Relaxed point defects in Ga3In2Na5O10 (C2/m)

Each is one defect in a periodic cell, named by the atoms that it adds and removes. Nearby atoms may have rearranged, and its site needn't be the most stable one. Unless it was free, the lattice is the bulk crystal's, which may come from another functional.

One interstitial H atom (Ga12HIn8Na20O40, charge +1), loosely relaxed in r2SCAN+rVV10:
81
Lattice="-4.4484 -7.6894 5.3443 4.4484 -7.6894 -5.3443 10.6728 0 -0.0009" pbc="T T T"
Ga 4.463 -7.69 -5.332
O 10.526 -9.141 -4.307
O 10.523 -6.241 -4.305
O 5.257 -9.218 -4.24
O 13.425 -7.69 -4.213
O 5.256 -6.162 -4.24
O 7.941 -7.689 -3.975
H 8.891 -7.681 -3.795
Na 6.214 -10.764 -2.664
Na 11.577 -10.759 -2.666
Na 3.559 -9.264 -2.667
Na 11.564 -7.69 -2.677
Na 3.558 -6.116 -2.667
Na 6.213 -4.617 -2.663
Na 11.577 -4.62 -2.665
Na 8.882 -9.411 -2.583
Na 6.147 -7.689 -2.599
Na 8.88 -5.964 -2.578
O 9.676 -7.689 -1.165
O 1.728 -12.187 -1.099
O 7.05 -12.214 -1.08
O 4.392 -10.894 -1.086
O 9.724 -10.894 -1.078
O 1.869 -9.222 -1.104
O 7.2 -9.239 -1.078
O 4.348 -7.69 -1.123
O 1.869 -6.158 -1.104
O 7.2 -6.141 -1.076
O 4.392 -4.485 -1.086
O 9.724 -4.485 -1.078
O 1.729 -3.193 -1.099
O 7.051 -3.166 -1.08
In 2.657 -13.775 -0.009
In 8.035 -13.796 0.001
Ga 0.008 -12.308 0.005
Ga 5.339 -12.308 0.003
Ga 2.667 -10.751 -0.011
Ga 8 -10.763 0.023
In 5.334 -9.269 0.01
In 10.671 -9.26 -0.007
Ga 2.666 -7.689 -0.006
Ga 7.997 -7.691 -0.004
In 5.332 -6.111 0.012
In 10.672 -6.119 -0.006
Ga 2.667 -4.629 -0.011
Ga 8 -4.616 0.024
Ga 0.008 -3.072 0.006
Ga 5.34 -3.073 0.003
In 2.658 -1.605 -0.01
In 8.036 -1.584 0
O 3.625 -12.214 1.09
O 8.949 -12.198 1.105
O 0.951 -10.879 1.085
O 6.28 -10.897 1.105
O 3.46 -9.231 1.086
O 8.802 -9.222 1.093
O 0.978 -7.69 1.129
O 6.32 -7.69 1.139
O 8.801 -6.158 1.092
O 3.46 -6.148 1.088
O 0.951 -4.501 1.085
O 6.28 -4.484 1.105
O 3.625 -3.166 1.09
O 8.95 -3.182 1.105
Na 1.788 -9.293 2.622
Na -0.918 -7.69 2.634
Na 1.788 -6.088 2.623
Na -0.883 -10.756 2.664
Na 4.447 -10.735 2.673
Na 7.126 -9.26 2.674
Na 4.483 -7.69 2.652
Na 7.126 -6.12 2.675
Na -0.884 -4.624 2.664
Na 4.447 -4.644 2.674
O 2.683 -7.69 4.099
O 0.082 -9.171 4.236
O 0.082 -6.21 4.237
O 5.458 -9.218 4.258
O -2.708 -7.69 4.251
O 5.457 -6.161 4.259
Ga 1.06 -7.691 5.071

One interstitial H atom (Ga12HIn8Na20O40, charge -1), loosely relaxed in r2SCAN+rVV10:
81
Lattice="-4.4484 -7.6894 5.3443 4.4484 -7.6894 -5.3443 10.6728 0 -0.0009" pbc="T T T"
Ga 4.462 -7.69 -5.293
O 10.579 -9.178 -4.271
O 10.572 -6.155 -4.253
O 5.259 -9.209 -4.23
O 8.108 -7.688 -4.208
O 13.426 -7.708 -4.171
O 5.289 -6.163 -4.179
Na 6.228 -10.776 -2.691
Na 11.584 -10.756 -2.664
Na 3.571 -9.253 -2.666
Na 8.911 -9.272 -2.7
Na 11.545 -7.692 -2.696
Na 8.88 -6.117 -2.67
Na 11.549 -4.62 -2.684
Na 6.231 -7.667 -2.615
Na 3.585 -6.123 -2.627
Na 6.221 -4.641 -2.629
O 7.237 -9.286 -1.161
O 9.676 -7.704 -1.159
O 1.788 -6.165 -1.21
O 7.093 -3.115 -1.196
O 1.733 -12.198 -1.078
O 7.06 -12.215 -1.093
O 4.389 -10.888 -1.11
O 9.743 -10.898 -1.086
O 1.871 -9.23 -1.113
O 4.368 -7.664 -1.095
O 7.183 -6.152 -1.064
O 4.405 -4.524 -1.064
O 9.712 -4.496 -1.12
O 1.721 -3.177 -1.106
O 9.919 -13.855 -0.938
Ga 2.639 -7.68 -0.051
In 2.672 -13.808 0.013
In 8.013 -13.809 0.029
Ga 0.012 -12.32 0.042
Ga 5.342 -12.316 -0.007
Ga 2.677 -10.764 0.008
Ga 8.009 -10.765 0.001
In 5.348 -9.275 -0.039
In 10.67 -9.281 -0.013
Ga 8.014 -7.71 -0.034
In 10.663 -6.116 -0.02
Ga 2.642 -4.624 -0.047
Ga 8.009 -4.601 -0.044
Ga 5.357 -3.057 -0.048
Ga 10.665 -3.059 -0.002
In 2.677 -1.574 0.009
In 8.007 -1.574 -0.005
In 5.326 -6.11 0.245
O 3.195 -6.15 0.982
O 6.408 -4.307 0.997
O 3.629 -12.196 1.088
O 8.946 -12.188 1.121
O 0.96 -10.887 1.101
O 6.28 -10.9 1.076
O 8.831 -9.266 1.088
O 3.458 -9.229 1.072
O 6.456 -7.873 1.068
O 0.927 -7.714 1.113
O 8.808 -6.154 1.087
O 0.904 -4.479 1.066
O 3.616 -3.178 1.074
O 8.984 -3.159 1.079
H 5.261 -6.115 2.052
Na 4.453 -10.747 2.647
Na 1.781 -9.241 2.647
Na -0.909 -7.701 2.649
Na -0.868 -10.771 2.676
Na 7.133 -9.282 2.675
Na 4.41 -7.746 2.694
Na 1.742 -6.126 2.666
Na 7.121 -6.145 2.691
Na -0.909 -4.623 2.652
Na 4.377 -4.548 2.705
O 0.094 -9.213 4.227
O -2.746 -7.694 4.226
O 2.585 -7.67 4.205
O 0.087 -6.162 4.24
O 5.449 -9.21 4.258
Ga 0.894 -7.682 5.337
